Relaxed crystal structures

CuGeAsTe (P-3m1), relaxed in r2SCAN+rVV10:
{"group": "P-3m1", "cell": {"a": 3.871, "c": 14.704}, "sites": [["Ge", "2c", 0, 0, 0.084], ["As", "2d", "1/3", "2/3", 0.1573], ["Cu", "2d", "1/3", "2/3", 0.3158], ["Te", "2d", "2/3", "1/3", 0.3931]]}

AuGeAsTe (R3m), relaxed in r2SCAN+rVV10:
{"group": "R3m", "cell": {"a": 4.191, "c": 21.309}, "sites": [["Au", "3a", 0, 0, 0], ["Ge", "3a", 0, 0, 0.4889], ["As", "3a", 0, 0, 0.1139], ["Te", "3a", 0, 0, 0.6113]]}

AuSnAsTe (R3m), relaxed in r2SCAN+rVV10:
{"group": "R3m", "cell": {"a": 4.379, "c": 21.548}, "sites": [["Au", "3a", 0, 0, 0], ["Sn", "3a", 0, 0, 0.4958], ["As", "3a", 0, 0, 0.1157], ["Te", "3a", 0, 0, 0.6254]]}

NiCuGeAs (R-3m), relaxed in r2SCAN+rVV10:
{"group": "R-3m", "cell": {"a": 3.862, "c": 27.862}, "sites": [["Ni", "6c", 0, 0, 0.097], ["As", "6c", 0, 0, 0.2042], ["Cu", "6c", 0, 0, 0.3076], ["Ge", "6c", 0, 0, 0.3949]]}

Ni2GeAs (R-3m), relaxed in r2SCAN+rVV10:
{"group": "R-3m", "cell": {"a": 3.846, "c": 28.494}, "sites": [["Ni", "6c", 0, 0, 0.0863], ["As", "6c", 0, 0, 0.2144], ["Ni", "6c", 0, 0, 0.3036], ["Ge", "6c", 0, 0, 0.3858]]}

CoNiGeAs (Pmn21), relaxed in r2SCAN+rVV10:
{"group": "Pmn2_1", "cell": {"a": 3.47, "b": 5.2, "c": 5.862}, "sites": [["Co", "2a", 0, 0.7464, 0.195], ["Ni", "2a", 0, 0.2548, 0.2916], ["Ge", "2a", 0, 0.9529, 0.5802], ["As", "2a", 0, 0.4414, 0.9091]]}

CuGeAsTe (P2/m), relaxed in r2SCAN+rVV10:
{"group": "P2/m", "cell": {"a": 7.012, "b": 3.97, "c": 21.245, "beta": 104.74}, "sites": [["Ge", "2m", 0.0468, 0, 0.0603], ["Ge", "2n", 0.5469, 0.5, 0.06], ["As", "2m", 0.4151, 0, 0.1081], ["As", "2n", 0.9175, 0.5, 0.11], ["Cu", "2m", 0.4977, 0, 0.2208], ["Cu", "2n", 1.0132, 0.5, 0.2244], ["Te", "2m", 0.8622, 0, 0.2635], ["Te", "2n", 0.3769, 0.5, 0.2692], ["Ge", "2m", 0.9396, 0, 0.3919], ["Cu", "2n", 0.4637, 0.5, 0.3904], ["Te", "2m", 0.3206, 0, 0.4354], ["As", "2n", 0.8113, 0.5, 0.4378]]}

CuGeAsTe (C2/m), relaxed in r2SCAN:
{"group": "C2/m", "cell": {"a": 6.984, "b": 12.12, "c": 41.814, "beta": 93.29}, "sites": [["Ge", "4i", 0.0097, 0, 0.0297], ["Ge", "8j", 0.0101, 0.3326, 0.0297], ["As", "4i", 0.3523, 0, 0.0536], ["As", "8j", 0.3513, 0.3335, 0.054], ["Cu", "4i", 0.3669, 0, 0.1098], ["Cu", "8j", 0.3728, 0.3313, 0.1102], ["Te", "4i", 0.7116, 0, 0.1306], ["Te", "8j", 0.7122, 0.3337, 0.1319], ["Ge", "4i", 0.7258, 0, 0.1943], ["Cu", "8j", 0.7349, 0.3298, 0.1918], ["Te", "4i", 0.09, 0, 0.2149], ["Te", "8j", 0.0689, 0.3272, 0.2175], ["Ge", "4i", 0.0867, 0, 0.2803], ["Cu", "8j", 0.1004, 0.3333, 0.2777], ["Te", "4i", 0.4484, 0, 0.3022], ["Te", "8j", 0.4343, 0.3257, 0.3029], ["Ge", "4i", 0.4542, 0, 0.3676], ["Cu", "8j", 0.4572, 0.3342, 0.3649], ["As", "4i", 0.8072, 0, 0.3792], ["As", "8j", 0.788, 0.325, 0.3793], ["Ge", "4i", 0.8104, 0, 0.4377], ["Ge", "8j", 0.8133, 0.3336, 0.4378], ["As", "4i", 0.1527, 0, 0.4625], ["As", "8j", 0.1554, 0.3326, 0.4628]]}

CuGeAsTe (C2/m), relaxed in r2SCAN+rVV10:
{"group": "C2/m", "cell": {"a": 6.991, "b": 12.109, "c": 41.161, "beta": 96.27}, "sites": [["Ge", "4i", 0.02, 0, 0.0302], ["Ge", "8j", 0.0194, 0.334, 0.0302], ["As", "4i", 0.3686, 0, 0.0545], ["As", "8j", 0.3683, 0.3335, 0.0542], ["Cu", "4i", 0.4107, 0, 0.1115], ["Cu", "8j", 0.4032, 0.3343, 0.1113], ["Te", "4i", 0.7542, 0, 0.133], ["Te", "8j", 0.7515, 0.334, 0.1319], ["Cu", "4i", 0.7954, 0, 0.1948], ["Ge", "8j", 0.8039, 0.3284, 0.1966], ["As", "4i", 0.1323, 0, 0.2128], ["As", "8j", 0.1506, 0.3405, 0.2149], ["Ge", "4i", 0.1802, 0, 0.2734], ["Cu", "8j", 0.1823, 0.3306, 0.2715], ["Te", "4i", 0.5452, 0, 0.2962], ["Te", "8j", 0.5255, 0.3281, 0.2969], ["Ge", "4i", 0.566, 0, 0.3623], ["Cu", "8j", 0.5923, 0.3281, 0.359], ["Te", "4i", 0.9415, 0, 0.3789], ["As", "8j", 0.9216, 0.3243, 0.3756], ["Cu", "4i", 0.985, 0, 0.4406], ["Ge", "8j", 0.9515, 0.3463, 0.435], ["As", "4i", 0.3113, 0, 0.4622], ["Te", "8j", 0.3142, 0.3326, 0.4617]]}
